Relaxed structures: P42/mnm RuO2(100) on I41/amd Mg2NF(001)

6 cells of RuO2(100) on 5 of Mg2NF(001), with [001] along [120]; the film is strained by +4.0% and −0.4% in the plane and −3.4% along its normal. The learned potential PET-MAD placed the film on the substrate, for up to three pairs of terminations. DFT then relaxed up to 6 Å on each side of the interface, with the rest of the substrate held and the rest of the film rigid, and the same atoms of each slab alone.

The interface (40 F, 80 Mg, 40 N, 72 O and 36 Ru atoms), relaxed in r2SCAN+rVV10:
268
Lattice="4.1561 8.3123 0 -8.3123 4.1561 0 0 0 46.08" pbc="T T F"
Mg -2.082 2.078 6.643
Mg -6.238 6.234 6.643
Mg -2.082 6.234 6.643
Mg 2.074 6.234 6.643
Mg -2.082 10.39 6.643
F -0.002 2.078 6.705
F -4.158 6.234 6.705
F -0.002 6.234 6.705
F -4.158 10.39 6.705
F -0.002 10.39 6.705
N -6.238 4.156 6.974
N -2.082 4.156 6.974
N 2.074 4.156 6.974
N -2.082 8.312 6.974
N 2.074 8.312 6.974
Mg -4.159 4.154 7.231
Mg -0.003 4.154 7.231
Mg -4.159 8.31 7.231
Mg -0.003 8.31 7.231
Mg 4.153 8.31 7.231
Mg -6.236 4.155 9.07
Mg -2.08 4.155 9.07
Mg 2.076 4.155 9.07
Mg -2.08 8.312 9.07
Mg 2.076 8.312 9.07
N -4.158 4.156 9.446
N -0.002 4.156 9.446
N -4.158 8.312 9.446
N -0.001 8.312 9.446
N 4.155 8.312 9.446
F -2.08 2.076 9.503
F -6.236 6.233 9.503
F -2.079 6.233 9.503
F 2.077 6.233 9.503
F -2.08 10.389 9.503
Mg -0.002 2.077 9.835
Mg -4.158 6.234 9.835
Mg -0.002 6.233 9.835
Mg -4.158 10.39 9.835
Mg -0.002 10.39 9.835
Mg 0 0 11.578
Mg -4.156 4.156 11.578
Mg 0 4.156 11.578
Mg -4.156 8.312 11.578
Mg 0 8.312 11.578
N -4.156 2.078 11.946
N 0 2.078 11.946
F -6.234 4.156 11.946
F -2.078 4.156 11.946
F 2.078 4.156 11.946
N -4.156 6.234 11.946
N 0 6.234 11.946
F -2.078 8.312 11.946
F 2.078 8.312 11.946
N -4.156 10.39 11.946
Mg -2.078 2.078 12.315
Mg -6.234 6.234 12.315
Mg -2.078 6.234 12.315
Mg 2.078 6.234 12.315
Mg -2.078 10.39 12.315
Mg -4.156 2.078 14.074
Mg 0 2.078 14.074
Mg -4.156 6.234 14.074
Mg 0 6.234 14.074
Mg -4.156 10.39 14.074
F 0 0 14.443
N -2.078 2.078 14.443
F -4.156 4.156 14.443
F 0 4.156 14.443
N -6.234 6.234 14.443
N -2.078 6.234 14.443
N 2.078 6.234 14.443
F -4.156 8.312 14.443
F 0 8.312 14.443
N -2.078 10.39 14.443
Mg -6.234 4.156 14.812
Mg -2.078 4.156 14.812
Mg 2.078 4.156 14.812
Mg -2.078 8.312 14.812
Mg 2.078 8.312 14.812
Mg -2.078 2.078 16.571
Mg -6.234 6.234 16.571
Mg -2.078 6.234 16.571
Mg 2.078 6.234 16.571
Mg -2.078 10.39 16.571
F -4.156 2.078 16.94
F 0 2.078 16.94
N -6.234 4.156 16.94
N -2.078 4.156 16.94
N 2.078 4.156 16.94
F -4.156 6.234 16.94
F 0 6.234 16.94
N -2.078 8.312 16.94
N 2.078 8.312 16.94
F -4.156 10.39 16.94
Mg 0 0 17.308
Mg -4.156 4.156 17.308
Mg 0 4.156 17.308
Mg -4.156 8.312 17.308
Mg 0 8.312 17.308
Mg -6.234 4.156 19.068
Mg -2.078 4.156 19.068
Mg 2.078 4.156 19.068
Mg -2.078 8.312 19.068
Mg 2.078 8.312 19.068
N 0 0 19.436
F -2.078 2.078 19.436
N -4.156 4.156 19.436
N 0 4.156 19.436
F -6.234 6.234 19.436
F -2.078 6.234 19.436
F 2.078 6.234 19.436
N -4.156 8.312 19.436
N 0 8.312 19.436
F -2.078 10.39 19.436
Mg -4.156 2.078 19.805
Mg 0 2.078 19.805
Mg -4.156 6.234 19.805
Mg 0 6.234 19.805
Mg -4.156 10.39 19.805
Mg -8.293 4.156 21.55
Mg -4.157 4.182 21.633
Mg -4.188 8.31 21.581
Mg -0.007 8.314 21.552
Mg 0.003 4.141 21.673
F -6.219 4.156 21.812
F 2.072 8.295 21.804
N -4.134 2.072 21.907
F 2.06 4.157 21.907
N -4.167 6.261 21.947
N -0.027 6.259 21.925
F -2.085 8.343 21.86
N -4.167 10.398 21.906
N 0.01 2.036 21.952
F -2.083 4.162 22.162
Mg 2.067 6.24 22.241
Mg -2.085 10.418 22.212
Mg -2.047 2.002 22.27
Mg -2.121 6.313 22.316
Mg -6.225 6.216 22.399
F -0.057 4.123 24.035
Mg -4.175 2.097 24.056
Mg 0.004 6.267 24.118
Mg -4.163 10.41 24.074
F -4.092 4.21 24.188
Mg -0.042 1.962 24.31
N 2.067 6.201 24.319
N -2.073 10.466 24.267
N -2.135 2.045 24.37
Mg -2.061 4.161 24.419
N -2.033 6.292 24.433
N -6.268 6.23 24.538
Mg -4.147 6.321 24.466
F -0.021 8.339 24.496
F -4.157 8.371 24.495
F -4.183 12.386 24.649
Mg 1.931 4.168 24.815
Mg -2.082 8.429 24.776
Mg 2.01 8.262 24.904
Mg -6.134 4.135 24.981
O 0.789 4.495 26.537
O -0.581 1.691 26.556
O -3.766 6.5 26.623
O -2.167 9.165 26.649
O -5.09 3.782 26.696
O 1.914 7.489 26.745
Ru 0.534 2.869 27.61
Ru 1.862 5.704 27.647
Ru -2.44 7.548 27.65
Ru -3.804 4.895 27.698
Ru 3.244 8.483 27.72
Ru -0.985 10.372 27.672
O -2.167 5.791 28.447
O -3.617 3.066 28.479
O -7.659 5.234 28.517
O -6.305 8.019 28.483
O -0.852 8.588 28.5
O -4.925 10.781 28.483
O -0.802 3.459 28.831
O 0.56 6.222 28.891
O -3.618 8.328 28.894
O 1.931 9.024 28.929
O -2.208 11.074 28.912
O -4.996 5.548 28.955
Ru -2.282 2.464 29.788
Ru -6.428 4.542 29.827
Ru -0.878 5.196 29.78
Ru -5.061 7.336 29.812
Ru 0.462 7.991 29.789
Ru -3.652 10.089 29.803
O -2.369 4.231 30.675
O -6.516 6.324 30.709
O -0.989 6.978 30.682
O -5.134 9.104 30.694
O 0.401 9.773 30.683
O -3.748 11.858 30.701
O -0.98 1.814 31.069
O -5.129 3.881 31.083
O 0.411 4.576 31.072
O -3.754 6.67 31.075
O 1.788 7.355 31.067
O -2.36 9.422 31.077
Ru 0.476 2.815 31.972
Ru -3.672 4.89 31.965
Ru 1.862 5.588 31.968
Ru -2.291 7.658 31.965
Ru 3.243 8.357 31.966
Ru -0.902 10.431 31.97
O -3.61 3.124 32.864
O -7.767 5.203 32.864
O -2.225 5.895 32.864
O -6.381 7.973 32.864
O -0.84 8.666 32.864
O -4.996 10.744 32.864
O -0.841 3.478 33.21
O -4.997 5.556 33.21
O 0.544 6.248 33.21
O -3.612 8.326 33.21
O 1.93 9.019 33.21
O -2.226 11.097 33.21
Ru -2.283 2.455 34.119
Ru -6.439 4.533 34.119
Ru -0.897 5.226 34.119
Ru -5.053 7.304 34.119
Ru 0.488 7.997 34.119
Ru -3.668 10.075 34.119
O -2.348 4.221 35.013
O -6.504 6.299 35.013
O -0.963 6.991 35.013
O -5.119 9.069 35.013
O 0.423 9.762 35.013
O -3.734 11.84 35.013
O -0.962 1.795 35.391
O -5.118 3.873 35.391
O 0.423 4.566 35.391
O -3.733 6.644 35.391
O 1.809 7.337 35.391
O -2.348 9.415 35.391
Ru 0.493 2.799 36.285
Ru -3.663 4.877 36.285
Ru 1.878 5.57 36.285
Ru -2.278 7.648 36.285
Ru 3.264 8.341 36.285
Ru -0.892 10.419 36.285
O -3.598 3.113 37.194
O -7.754 5.191 37.194
O -2.213 5.884 37.194
O -6.369 7.962 37.194
O -0.827 8.654 37.194
O -4.983 10.732 37.194
O -0.784 3.436 37.603
O -4.94 5.514 37.603
O 0.601 6.207 37.603
O -3.555 8.285 37.603
O 1.987 8.978 37.603
O -2.17 11.056 37.603
Ru -2.353 2.489 38.458
Ru -6.509 4.567 38.458
Ru -0.967 5.26 38.458
Ru -5.124 7.338 38.458
Ru 0.418 8.031 38.458
Ru -3.738 10.109 38.458
O -2.13 4.111 39.417
O -6.286 6.189 39.417
O -0.744 6.881 39.417
O -4.9 8.96 39.417
O 0.641 9.652 39.417
O -3.515 11.73 39.417

The strained slab of P42/mnm RuO2(100) alone (72 O and 36 Ru atoms), relaxed in r2SCAN+rVV10:
108
Lattice="4.1561 8.3123 0 -8.3123 4.1561 0 0 0 25.92" pbc="T T F"
O -0.741 1.699 6.585
O -4.897 3.777 6.585
O 0.644 4.47 6.585
O -3.512 6.548 6.585
O 2.029 7.241 6.585
O -2.127 9.319 6.585
Ru 0.404 2.858 7.552
Ru -3.753 4.936 7.552
Ru 1.789 5.629 7.552
Ru -2.367 7.707 7.553
Ru 3.174 8.4 7.553
Ru -0.982 10.478 7.552
O -3.557 3.107 8.403
O -7.713 5.185 8.403
O -2.172 5.878 8.403
O -6.328 7.956 8.403
O -0.786 8.648 8.403
O -4.942 10.726 8.403
O -0.842 3.482 8.822
O -4.999 5.56 8.822
O 0.543 6.253 8.822
O -3.613 8.331 8.822
O 1.928 9.024 8.822
O -2.228 11.102 8.822
Ru -2.298 2.478 9.722
Ru -6.454 4.556 9.722
Ru -0.913 5.249 9.722
Ru -5.069 7.327 9.722
Ru 0.473 8.02 9.722
Ru -3.683 10.098 9.722
O -2.383 4.253 10.61
O -6.54 6.331 10.61
O -0.998 7.023 10.61
O -5.154 9.101 10.61
O 0.388 9.794 10.61
O -3.769 11.872 10.61
O -0.999 1.83 10.995
O -5.155 3.908 10.995
O 0.386 4.6 10.995
O -3.77 6.678 10.995
O 1.771 7.371 10.995
O -2.385 9.449 10.995
Ru 0.459 2.833 11.891
Ru -3.697 4.911 11.891
Ru 1.844 5.603 11.891
Ru -2.312 7.681 11.891
Ru 3.229 8.374 11.891
Ru -0.927 10.452 11.891
O 0.527 1.065 12.785
O -3.629 3.144 12.785
O 1.913 3.836 12.785
O -2.244 5.914 12.785
O 3.298 6.607 12.785
O -0.858 8.685 12.785
O -0.86 3.497 13.131
O -5.016 5.575 13.131
O 0.526 6.267 13.131
O -3.63 8.345 13.131
O 1.911 9.038 13.131
O -2.245 11.116 13.131
Ru -2.301 2.474 14.04
Ru -6.457 4.552 14.04
Ru -0.916 5.245 14.04
Ru -5.072 7.323 14.04
Ru 0.47 8.016 14.04
Ru -3.687 10.094 14.04
O -2.367 4.24 14.934
O -6.523 6.318 14.934
O -0.981 7.01 14.934
O -5.138 9.088 14.934
O 0.404 9.781 14.934
O -3.752 11.859 14.934
O -0.981 1.814 15.312
O -5.137 3.892 15.312
O 0.405 4.585 15.312
O -3.752 6.663 15.312
O 1.79 7.356 15.312
O -2.366 9.434 15.312
Ru 0.474 2.818 16.206
Ru -3.682 4.896 16.206
Ru 1.86 5.589 16.206
Ru -2.296 7.667 16.206
Ru 3.245 8.36 16.206
Ru -0.911 10.438 16.206
O -3.617 3.132 17.114
O -7.773 5.21 17.114
O -2.231 5.903 17.114
O -6.387 7.981 17.114
O -0.846 8.673 17.114
O -5.002 10.751 17.114
O -0.803 3.455 17.524
O -4.959 5.534 17.524
O 0.583 6.226 17.524
O -3.574 8.304 17.524
O 1.968 8.997 17.524
O -2.188 11.075 17.524
Ru -2.372 2.508 18.379
Ru -6.528 4.586 18.379
Ru -0.986 5.279 18.379
Ru -5.142 7.357 18.379
Ru 0.399 8.05 18.379
Ru -3.757 10.128 18.379
O -2.148 4.13 19.338
O -6.304 6.208 19.338
O -0.763 6.9 19.338
O -4.919 8.979 19.338
O 0.623 9.671 19.338
O -3.534 11.749 19.338
